Relaxed structures: P4/mbm Hf3Ge2(110) on Immm CsS(101)

2 cells of Hf3Ge2(110) on 2 of CsS(101), with [001] along [010]; the film is strained by +2.4% and −0.5% in the plane and −0.5% along its normal. The learned potential PET-MAD placed the film on the substrate, for up to three pairs of terminations. DFT then relaxed up to 6 Å on each side of the interface, with the rest of the substrate held and the rest of the film rigid, and the same atoms of each slab alone.

The interface (20 Cs, 24 Ge, 36 Hf and 20 S atoms), relaxed in r2SCAN+rVV10:
100
Lattice="4.2618 5.9651 0 -8.349 5.9651 0 0 0 50.4" pbc="T T F"
Cs -6.675 4.771 7.568
Cs -0.369 4.771 7.568
S 1.467 2.15 8.687
S -3.601 3.867 8.672
S 2.705 3.867 8.672
S -0.577 8.115 8.687
Cs -1.696 1.216 9.84
Cs -3.74 7.181 9.84
Cs -4.605 3.295 11.935
Cs 1.7 3.295 11.935
S -1.478 2.35 13.118
S -4.746 6.602 13.118
S 1.559 6.602 13.118
S -3.522 8.315 13.118
Cs -7.921 5.659 14.293
Cs -1.615 5.659 14.293
Cs -2.521 1.801 16.387
Cs -4.564 7.766 16.387
S 0.61 0.858 17.562
S -2.658 5.11 17.562
S 3.648 5.11 17.562
S -1.434 6.823 17.562
Cs -5.832 4.167 18.737
Cs 0.473 4.167 18.737
Cs -0.432 0.309 20.831
Cs -2.476 6.274 20.831
S -0.569 3.618 22.006
S -5.651 5.331 22.006
S 0.655 5.331 22.006
S -2.613 9.583 22.006
Cs -3.674 2.626 22.305
Cs -5.775 8.632 22.954
S -3.396 3.733 25.353
Cs -6.543 4.684 25.413
S -0.355 7.988 25.36
Cs -0.026 4.537 25.825
Cs -1.623 1.173 26.549
Cs -3.041 6.698 26.834
S -6.886 7.261 28.025
S -4.821 10.15 28.026
Ge -1.823 3.59 29.132
Ge 0.294 6.552 29.133
Hf -7.111 5.1 29.491
Hf -4.951 8.061 29.586
Hf 0.262 2.135 30.215
Hf 2.346 5.051 30.215
Hf -3.984 4.918 30.281
Hf -1.663 8.166 30.282
Hf -2.857 2.061 31.167
Hf -0.776 5.078 31.158
Ge -5.992 6.52 31.494
Ge -3.829 9.546 31.493
Hf -0.142 0.122 32.773
Ge -0.697 2.789 32.79
Hf 2.018 3.083 32.761
Hf -5.654 4.059 32.819
Ge -2.934 4.365 32.809
Ge 1.416 5.747 32.79
Hf -3.518 7.038 32.788
Ge -0.8 7.351 32.809
Ge -6.001 6.567 34.114
Ge -3.877 9.54 34.113
Hf -2.889 2.084 34.493
Hf -0.758 5.066 34.493
Hf 0.262 2.089 35.306
Hf -3.913 5.065 35.307
Hf 2.393 5.072 35.306
Hf -1.782 8.048 35.307
Hf -7.067 5.069 36.12
Hf -4.936 8.051 36.12
Ge -1.824 3.576 36.493
Ge 0.307 6.559 36.493
Hf -1.481 1.081 37.8
Hf -4.3 3.089 37.798
Hf 0.649 4.064 37.8
Ge -4.9 5.773 37.798
Hf -2.169 6.072 37.798
Ge -7.101 7.347 37.801
Ge -2.77 8.756 37.798
Ge -4.971 10.33 37.801
Ge -1.825 3.577 39.133
Ge 0.306 6.559 39.133
Hf -7.066 5.067 39.515
Hf -4.936 8.05 39.515
Hf 0.265 2.083 40.263
Hf -3.919 5.071 40.259
Hf 2.396 5.065 40.263
Hf -1.788 8.053 40.259
Hf -2.897 2.087 41.208
Hf -0.766 5.069 41.208
Ge -6.002 6.556 41.652
Ge -3.871 9.538 41.652
Hf -0.251 0.198 42.566
Hf 1.88 3.181 42.566
Hf -5.535 3.971 42.564
Hf -3.404 6.954 42.564
Ge -0.747 2.802 42.809
Ge -2.912 4.35 42.809
Ge 1.384 5.785 42.809
Ge -0.781 7.332 42.809

The strained slab of P4/mbm Hf3Ge2(110) alone (24 Ge and 36 Hf atoms), relaxed in r2SCAN+rVV10:
60
Lattice="4.2618 5.9651 0 -8.349 5.9651 0 0 0 26.88" pbc="T T F"
Ge -1.801 3.565 6.576
Ge 0.328 6.549 6.575
Hf -7.058 5.063 7.035
Hf -4.896 8.032 7.032
Hf 0.375 2.199 7.711
Hf -3.976 4.934 7.713
Hf 2.327 4.931 7.711
Hf -1.672 8.161 7.712
Hf -2.837 2.051 8.608
Hf -0.768 5.078 8.608
Ge -5.976 6.548 8.954
Ge -3.847 9.529 8.957
Hf -0.123 0.114 10.223
Hf -5.63 4.048 10.248
Hf -3.481 7.016 10.224
Ge -0.684 2.776 10.251
Hf 2.026 3.083 10.25
Ge -2.92 4.353 10.252
Ge 1.438 5.746 10.251
Ge -0.78 7.349 10.252
Ge -5.977 6.548 11.561
Ge -3.846 9.53 11.561
Hf -2.866 2.072 11.944
Hf -0.735 5.055 11.944
Hf 0.285 2.078 12.758
Hf -3.89 5.054 12.758
Hf 2.416 5.06 12.758
Hf -1.759 8.037 12.758
Hf -7.044 5.058 13.571
Hf -4.913 8.04 13.571
Ge -1.8 3.565 13.945
Ge 0.331 6.548 13.945
Hf -4.277 3.078 15.249
Ge -4.877 5.762 15.249
Hf -2.146 6.061 15.249
Ge -2.746 8.745 15.249
Hf -1.458 1.07 15.251
Hf 0.673 4.052 15.251
Ge -7.078 7.336 15.252
Ge -4.948 10.318 15.252
Ge -1.802 3.565 16.584
Ge 0.329 6.548 16.584
Hf -7.043 5.056 16.966
Hf -4.912 8.039 16.966
Hf 0.288 2.072 17.714
Hf -3.896 5.06 17.711
Hf 2.419 5.054 17.714
Hf -1.765 8.042 17.711
Hf -2.874 2.076 18.66
Hf -0.743 5.058 18.66
Ge -5.979 6.544 19.103
Ge -3.848 9.527 19.103
Hf -0.228 0.187 20.018
Hf 1.903 3.169 20.018
Hf -5.511 3.96 20.015
Hf -3.381 6.942 20.015
Ge -0.724 2.791 20.26
Ge -2.889 4.339 20.26
Ge 1.407 5.774 20.26
Ge -0.758 7.321 20.26

The interface (20 Cs, 24 Ge, 36 Hf and 20 S atoms), relaxed in r2SCAN+rVV10:
100
Lattice="4.2618 5.9651 0 -8.349 5.9651 0 0 0 50.4" pbc="T T F"
Cs -6.675 4.771 6.88
Cs -0.369 4.771 6.88
S 1.467 2.15 7.998
S -3.601 3.867 7.983
S 2.705 3.867 7.983
S -0.577 8.115 7.998
Cs -1.696 1.216 9.151
Cs -3.74 7.181 9.151
Cs -4.605 3.295 11.246
Cs 1.7 3.295 11.246
S -1.478 2.35 12.429
S -4.746 6.602 12.429
S 1.559 6.602 12.429
S -3.522 8.315 12.429
Cs -7.921 5.659 13.605
Cs -1.615 5.659 13.605
Cs -2.521 1.801 15.698
Cs -4.564 7.766 15.698
S 0.61 0.858 16.873
S -2.658 5.11 16.873
S 3.648 5.11 16.873
S -1.434 6.823 16.873
Cs -5.832 4.167 18.049
Cs 0.473 4.167 18.049
Cs -0.432 0.309 20.142
Cs -2.476 6.274 20.142
S -0.569 3.618 21.317
S -5.651 5.331 21.317
S 0.655 5.331 21.317
S -2.613 9.583 21.317
Cs 0.588 8.588 21.897
Cs -5.805 8.653 22.344
Cs -2.437 10.731 24.653
Cs -0.045 4.515 24.887
S -3.511 3.779 24.959
S -0.474 8.03 24.95
Cs -3.578 7.036 25.692
S 1.058 1.494 26.791
S 3.166 4.437 26.788
Cs 1.639 7.806 27.453
Hf -5.851 8.654 28.581
Hf -3.681 11.61 28.562
Ge -5.172 5.906 28.798
Ge -3.03 8.902 28.798
Ge 0.107 2.139 29.997
Ge 2.244 5.129 29.996
Hf -3.119 6.702 30.32
Hf -1.003 9.696 30.363
Hf -1.901 3.765 31.109
Hf 0.055 6.502 31.109
Hf -6.192 6.645 31.21
Hf -4.061 9.628 31.21
Hf 1.177 3.633 32.009
Hf 3.275 6.639 31.988
Ge -4.062 5.133 32.363
Ge -1.941 8.103 32.363
Hf 0.532 8.599 33.635
Ge -1.019 2.951 33.663
Hf -1.607 5.622 33.655
Ge 1.111 5.932 33.663
Ge -7.17 7.332 33.699
Hf -4.437 7.643 33.671
Ge -5.028 10.33 33.699
Hf -2.291 10.615 33.654
Ge -4.086 5.141 34.991
Ge -1.956 8.123 34.991
Hf 1.15 3.651 35.364
Hf 3.281 6.634 35.364
Hf -1.997 3.652 36.177
Hf -6.177 6.632 36.178
Hf 0.134 6.635 36.177
Hf -4.046 9.614 36.178
Hf -3.021 6.631 36.991
Hf -0.89 9.614 36.991
Ge 0.086 2.161 37.364
Ge 2.217 5.143 37.364
Ge -5.178 5.921 38.635
Hf -5.807 8.624 38.63
Ge -3.048 8.903 38.635
Hf -3.676 11.606 38.63
Ge -2.972 4.347 38.685
Hf -0.262 4.662 38.694
Ge -0.842 7.33 38.685
Hf 1.869 7.645 38.694
Ge 0.067 2.172 39.996
Ge 2.198 5.155 39.996
Hf -3.016 6.627 40.345
Hf -0.885 9.61 40.345
Hf -6.167 6.625 41.052
Hf -4.036 9.607 41.052
Hf -2.011 3.651 41.25
Hf 0.12 6.634 41.25
Hf 1.252 3.576 41.985
Hf 3.383 6.559 41.985
Ge -4.099 5.146 42.386
Ge -1.968 8.128 42.386
Hf -4.469 7.664 43.364
Hf -2.338 10.647 43.364
Ge -7.128 7.312 43.554
Ge -4.997 10.295 43.554

The strained slab of P4/mbm Hf3Ge2(110) alone (24 Ge and 36 Hf atoms), relaxed in r2SCAN+rVV10:
60
Lattice="4.2618 5.9651 0 -8.349 5.9651 0 0 0 28" pbc="T T F"
Ge -5.202 5.943 6.53
Ge -3.076 8.919 6.53
Hf -5.722 8.562 6.737
Hf -3.589 11.543 6.735
Ge 0.119 2.136 7.749
Ge 2.251 5.119 7.749
Hf -0.997 9.691 8.145
Hf -3.128 6.708 8.164
Hf -2.066 3.564 8.917
Hf 0.191 6.723 8.917
Hf -6.161 6.632 9.087
Hf -4.039 9.603 9.087
Hf 1.148 3.654 9.783
Hf 3.295 6.625 9.796
Ge -4.064 5.12 10.174
Ge -1.928 8.109 10.174
Ge -1.013 2.946 11.474
Hf -1.596 5.615 11.464
Ge 1.118 5.928 11.474
Ge -7.168 7.351 11.523
Hf -4.414 7.627 11.506
Hf 0.531 8.6 11.478
Ge -5.045 10.322 11.523
Hf -2.297 10.62 11.513
Ge -4.084 5.14 12.816
Ge -1.953 8.122 12.816
Hf 1.153 3.65 13.188
Hf 3.284 6.633 13.188
Hf -1.994 3.651 14.001
Hf -6.175 6.63 14.002
Hf 0.136 6.633 14.001
Hf -4.044 9.613 14.002
Hf -3.018 6.63 14.815
Hf -0.888 9.613 14.815
Ge 0.088 2.16 15.188
Ge 2.219 5.142 15.188
Ge -2.97 4.346 16.509
Hf -0.26 4.661 16.519
Ge -5.176 5.92 16.459
Ge -0.839 7.328 16.509
Hf 1.871 7.643 16.519
Hf -5.805 8.623 16.454
Ge -3.045 8.902 16.459
Hf -3.674 11.605 16.454
Ge 0.069 2.171 17.82
Ge 2.2 5.153 17.82
Hf -3.014 6.626 18.169
Hf -0.883 9.609 18.169
Hf -6.165 6.624 18.876
Hf -4.034 9.606 18.876
Hf -2.009 3.65 19.074
Hf 0.122 6.633 19.074
Hf 1.254 3.575 19.809
Hf 3.385 6.558 19.809
Ge -4.097 5.145 20.21
Ge -1.966 8.127 20.21
Hf -4.467 7.663 21.189
Hf -2.336 10.646 21.189
Ge -7.126 7.311 21.378
Ge -4.995 10.293 21.378
